Relaxed structures: Cmce Bi2TeO6(010) on F-43m ZnS(100)

1 cell of Bi2TeO6(010) on 2 of ZnS(100), with [001] along [001]; the film is strained by +0.2% and −0.1% in the plane and +0.1% along its normal. The learned potential PET-MAD placed the film on the substrate, for up to three pairs of terminations. DFT then relaxed up to 6 Å on each side of the interface, with the rest of the substrate held and the rest of the film rigid, and the same atoms of each slab alone.

The strained slab of Cmce Bi2TeO6(010) alone (12 Bi, 36 O and 6 Te atoms), relaxed in r2SCAN+rVV10:
54
Lattice="3.7975 3.7975 0 -3.7975 3.7975 0 0 0 38.4" pbc="T T F"
O 2.613 3.852 6.83
O 0.191 5.231 6.822
Bi 1.924 5.491 7.856
Bi -1.441 5.915 7.861
O 0.929 3.921 9.146
O 0.137 6.886 9.149
O 0.129 1.671 10.431
O -1.437 3.907 10.48
Te -3.358 3.581 10.942
Te 0.459 3.586 10.938
O 2.347 3.267 11.39
O 0.754 5.485 11.427
O 0.179 3.276 12.758
O -3.122 3.923 12.765
Bi -1.444 1.752 13.782
Bi -1.526 5.469 13.784
O 0.414 1.711 15.055
O -1.489 3.61 15.053
O 2.317 3.607 15.088
O 0.413 5.516 15.091
Bi -3.427 3.573 16.366
Bi 0.459 3.648 16.36
O 2.058 5.197 17.388
O -1.236 5.835 17.381
O -1.423 3.611 18.728
O 0.427 1.658 18.787
Te -1.472 1.712 19.202
Te -1.471 5.508 19.199
O 0.428 5.557 19.614
O 2.271 3.609 19.672
O -1.223 2.024 21.021
O -1.72 5.175 21.014
Bi 0.373 3.57 22.04
Bi -3.342 3.651 22.039
O 0.41 1.711 23.309
O -1.484 3.61 23.311
O 2.312 3.618 23.347
O 0.418 5.505 23.344
Bi -1.529 1.674 24.622
Bi -1.44 5.547 24.616
O 0.663 3.936 25.637
O 0.159 7.096 25.644
O 0.765 1.696 26.986
O -1.46 3.256 27.02
Te -3.35 3.591 27.477
Te 0.433 3.59 27.472
O 2.35 3.935 27.949
O 0.099 5.479 27.992
O 0.133 3.099 29.279
O -2.88 3.92 29.283
Bi -1.42 2.103 30.551
Bi -1.859 5.466 30.553
O 0.203 1.42 31.607
O -1.172 3.84 31.602

The interface (12 Bi, 36 O, 14 S, 6 Te and 14 Zn atoms), relaxed in r2SCAN+rVV10:
82
Lattice="3.7975 3.7975 0 -3.7975 3.7975 0 0 0 57.6" pbc="T T F"
Zn 1.893 1.901 7.014
S -0.215 1.901 7.215
S 0.205 5.699 7.21
Zn -0.002 0.001 8.601
Zn -0.002 3.801 8.601
S -1.901 3.815 9.953
S 1.896 3.783 9.952
Zn -1.898 1.899 11.291
Zn 1.899 1.901 11.313
S 0 1.899 12.635
S 0 5.696 12.635
Zn 0 0 13.978
Zn 0 3.797 13.978
S -1.899 3.798 15.32
S 1.899 3.797 15.32
Zn -1.899 1.899 16.663
Zn 1.899 1.899 16.663
S 0 1.899 18.005
S 0 5.696 18.005
Zn -0.003 3.791 19.333
Zn -3.782 3.806 19.356
S -1.874 3.81 20.702
S 1.889 3.785 20.673
Zn 1.787 5.674 21.999
Zn -1.787 5.716 22.062
S -0.018 1.819 23.277
S 0.044 5.924 23.46
Zn -0.148 3.874 24.285
O -1.584 4.165 25.713
Bi 0.269 1.066 25.828
O 0.825 3.102 25.875
Bi -0.242 4.25 27.424
O 1.697 1.808 28.14
O -1.336 2.482 28.089
O 1.647 4.125 29.517
O 0.14 6.365 29.452
Te -1.779 2.233 29.919
Te 2.009 2.231 29.921
O -1.391 4.126 30.305
O 0.111 1.915 30.411
O 2.313 2.503 31.749
O 1.667 5.804 31.742
Bi 0.061 0.301 32.767
Bi 0.142 4.181 32.766
O 2 4.136 34.036
O 0.101 6.039 34.039
O 0.109 2.24 34.075
O -1.801 4.144 34.071
Bi 1.963 2.197 35.349
Bi -1.759 2.286 35.343
O 0.427 0.591 36.364
O -0.21 3.885 36.372
O 2.001 4.202 37.712
O 0.048 6.052 37.771
Te 0.101 0.356 38.182
Te 0.102 4.153 38.186
O 0.149 2.255 38.598
O -1.798 4.098 38.656
O 3.565 3.905 39.998
O 0.414 4.402 40.005
Bi -1.837 2.2 41.024
Bi 2.041 2.282 41.022
O 0.098 2.245 42.328
O -1.79 4.139 42.331
O 2 4.14 42.295
O 0.101 6.035 42.293
Bi 0.14 0.387 43.6
Bi 0.064 4.096 43.606
O 1.688 1.986 44.628
O -1.471 2.49 44.621
O 1.646 4.165 46.004
O 0.086 6.389 45.969
Te -1.817 2.26 46.456
Te 1.982 2.275 46.461
O -1.472 4.177 46.933
O 0.072 1.927 46.975
O 2.31 2.745 48.267
O 1.489 5.758 48.262
Bi -3.739 3.766 49.537
Bi 0.493 4.205 49.535
O 2.23 4.453 50.586
O -0.19 5.828 50.591
